Relaxed surfaces of ScPBeS (P3m1)

Miller indices refer to the conventional cell with roughly a = 3.7 Å, c = 5.8 Å. A slab's termination, or an adsorbate's site, needn't be the most stable one. Unless it was free, the lattice is the bulk crystal's, which may come from another functional.

A (01-12) slab (7 Be, 7 P, 7 S and 7 Sc atoms), relaxed in r2SCAN+rVV10 with the first 12 atoms held:
28
Lattice="3.649 0 0 0 8.6164 0 0 0 28.6035" pbc="T T F"
P 1.824 6.452 11.746
Be 0 7.705 11.943
Sc 0 4.567 12.23
S 1.824 2.823 12.562
P 0 0.153 13.894
Be 1.824 1.406 14.091
Sc 1.824 6.885 14.378
S 0 5.141 14.71
P 1.824 2.471 16.041
Be 0 3.724 16.239
Sc 0 0.586 16.526
S 1.824 7.459 16.858
P 1.824 1.767 7.451
Be 0 2.777 7.901
S 1.824 6.77 8.103
Sc 0 8.449 8.055
P 0 4.15 9.56
Be 1.824 5.444 9.7
Sc 1.824 2.267 10.109
S 0 0.509 10.443
P 0 4.783 18.159
Be 1.824 6.048 18.409
Sc 1.824 2.91 18.745
S 0 1.16 19.026
Be 0 8.051 20.052
P 1.824 7.057 20.429
Sc 0 5.145 20.698
S 1.824 3.524 21.174

A (11-20) slab (7 Be, 7 P, 7 S and 7 Sc atoms), relaxed in r2SCAN+rVV10:
28
Lattice="5.8563 0 0 0 6.3202 0 0 0 25.8469" pbc="T T F"
S 4.361 1.968 7.246
P 1.464 4.267 7.428
Sc 5.766 6.241 7.633
Be 2.509 2.466 7.853
Sc 5.729 3.106 9.141
Be 2.194 5.239 9.235
P 1.54 1.049 9.26
S 4.303 5.224 9.284
Be 2.228 2.125 11.126
S 4.308 2.092 11.076
P 1.495 4.202 11.092
Sc 5.736 6.305 11.134
P 1.514 1.037 12.923
Sc 5.728 3.148 12.923
Be 2.194 5.228 12.923
S 4.29 5.25 12.923
Be 2.228 2.125 14.721
Sc 5.736 6.305 14.713
S 4.308 2.092 14.771
P 1.495 4.202 14.755
P 1.54 1.049 16.587
Be 2.194 5.239 16.612
S 4.303 5.224 16.562
Sc 5.729 3.106 16.706
Be 2.509 2.466 17.994
Sc 5.766 6.241 18.214
P 1.464 4.267 18.419
S 4.361 1.968 18.601

A (01-11) slab (6 Be, 6 P, 6 S and 6 Sc atoms), relaxed in r2SCAN+rVV10 with the first 8 atoms held:
24
Lattice="3.649 0 0 -1.8245 6.6545 0 0 0 29.7952" pbc="T T F"
S 1.824 1.154 13.012
Sc 0 2.912 13.261
P 1.824 4.852 13.411
Be 0 5.974 14.002
S 0 2.655 15.793
Sc 1.824 4.413 16.042
P 0 6.353 16.192
Be 0 0.82 16.783
S 0 4.794 7.347
P 1.824 1.749 7.842
Sc 1.824 6.445 7.79
Be 0 2.949 8.304
S 1.824 6.32 10.279
Sc 1.824 1.448 10.431
P 0 3.362 10.642
Be 1.824 4.467 11.188
S 1.824 4.194 18.633
Sc 0 5.941 18.777
P 0 1.242 18.956
Be 1.824 2.35 19.578
Sc 0 0.857 21.44
S 0 5.745 21.499
Be 0 3.751 21.736
P 1.824 2.679 21.831

A (01-13) slab (7 Be, 7 P, 7 S and 7 Sc atoms), relaxed in r2SCAN+rVV10 with the first 9 atoms held:
28
Lattice="3.649 0 0 -1.8245 11.1433 0 0 0 26.4128" pbc="T T F"
Sc 0 5.324 11.658
S 1.824 3.676 12.32
Be 1.824 11.036 12.432
P 0 9.768 12.48
Sc 1.824 8.012 13.318
S 0 6.365 13.98
P 0 1.313 14.141
Be 1.824 2.581 14.093
Sc 0 10.701 14.979
P 1.824 1.651 7.492
Be 0 2.702 7.735
Sc 1.824 10.993 8.439
S 0 9.371 8.823
P 0 4.441 8.996
Be 1.824 5.501 9.345
Sc 1.824 2.597 10.05
S 0 0.986 10.651
P 1.824 7.076 10.73
Be 0 8.4 10.684
S 1.824 9.009 15.603
P 1.824 3.945 15.765
Be 0 5.201 15.798
Sc 0 2.087 16.824
Be 1.824 7.524 16.977
S 1.824 0.469 17.27
P 0 6.628 17.53
Sc 1.824 4.787 18.183
S 0 3.321 18.999
